Relaxed structures: HfS3 on HfNCl

In the stack, the two sheets are strained by up to about 3% to share a cell.

The stack (Cl20Hf32N20S36), relaxed in r2SCAN+rVV10:
108
Lattice="6.2084 0 0 -0.0527 17.7213 0 0 0 29.4359" pbc="T T F"
Cl 2.071 0.001 7.001
Cl 5.17 1.771 6.999
Cl 2.063 3.546 7.001
Cl 5.162 5.315 7.001
Cl 2.05 7.09 6.999
Cl 5.149 8.861 7.001
Cl 2.039 10.632 6.999
Cl 5.141 12.407 7.001
Cl 2.031 14.176 7.001
Cl 5.128 15.951 6.999
Hf 6.207 0 8.802
Hf 3.098 1.772 8.802
Hf 6.197 3.544 8.802
Hf 3.087 5.316 8.802
Hf 6.186 7.088 8.802
Hf 3.076 8.861 8.802
Hf 6.176 10.633 8.802
Hf 3.066 12.405 8.802
Hf 6.165 14.177 8.802
Hf 3.056 15.949 8.803
N 4.124 7.09 9.249
N 1.014 8.862 9.25
N 4.114 10.635 9.249
N 4.145 0.002 9.251
N 1.036 1.774 9.25
N 4.135 3.546 9.251
N 1.025 5.318 9.25
N 1.004 12.408 9.25
N 4.103 14.179 9.251
N 0.994 15.951 9.25
N 3.092 1.771 10.963
N 6.191 3.542 10.963
N 3.082 5.315 10.961
N 6.181 7.086 10.961
N 3.071 8.859 10.96
N 6.171 10.632 10.961
N 3.06 12.403 10.961
N 6.159 14.177 10.962
N 3.05 15.948 10.964
N 6.149 17.72 10.963
Hf 4.14 0.001 11.411
Hf 1.03 1.773 11.411
Hf 4.129 3.545 11.41
Hf 1.02 5.317 11.409
Hf 4.118 7.09 11.408
Hf 1.009 8.861 11.407
Hf 4.108 10.633 11.408
Hf 0.998 12.406 11.409
Hf 4.097 14.177 11.41
Hf 0.988 15.949 11.411
Cl 2.066 0 13.215
Cl 5.167 1.773 13.218
Cl 2.061 3.548 13.211
Cl 5.158 5.322 13.207
Cl 2.05 7.088 13.204
Cl 5.143 8.862 13.201
Cl 2.034 10.63 13.203
Cl 5.133 12.4 13.206
Cl 2.023 14.173 13.215
Cl 5.123 15.945 13.217
S 3.259 1.39 16.559
S 1.564 2.581 16.578
S 5.322 4.337 16.57
S 3.634 5.538 16.566
S 1.172 7.293 16.572
S 5.69 8.493 16.585
S 3.233 10.25 16.561
S 1.542 11.449 16.576
S 5.301 13.205 16.576
S 3.608 14.4 16.568
S 1.146 16.154 16.56
S 5.666 17.355 16.571
Hf 1.388 0.507 18.119
Hf 3.447 3.461 18.12
Hf 5.509 6.414 18.122
Hf 1.362 9.369 18.122
Hf 3.423 12.323 18.12
Hf 5.483 15.277 18.12
S 5.522 1.984 19.028
S 1.376 4.937 19.029
S 3.434 7.891 19.028
S 5.496 10.845 19.028
S 1.35 13.798 19.029
S 3.407 16.752 19.028
S 2.419 1.983 19.971
S 4.48 4.936 19.971
S 0.331 7.89 19.972
S 2.393 10.844 19.971
S 4.454 13.797 19.971
S 0.304 16.751 19.971
Hf 4.492 0.507 20.878
Hf 0.345 3.461 20.879
Hf 2.406 6.414 20.879
Hf 4.466 9.368 20.879
Hf 0.319 12.322 20.879
Hf 2.38 15.275 20.879
S 0.162 1.385 22.427
S 4.677 2.581 22.432
S 2.225 4.337 22.429
S 0.534 5.534 22.433
S 4.285 7.291 22.427
S 2.593 8.488 22.434
S 0.136 10.246 22.427
S 4.651 11.442 22.432
S 2.198 13.198 22.429
S 0.507 14.395 22.433
S 4.259 16.152 22.428
S 2.567 17.348 22.434
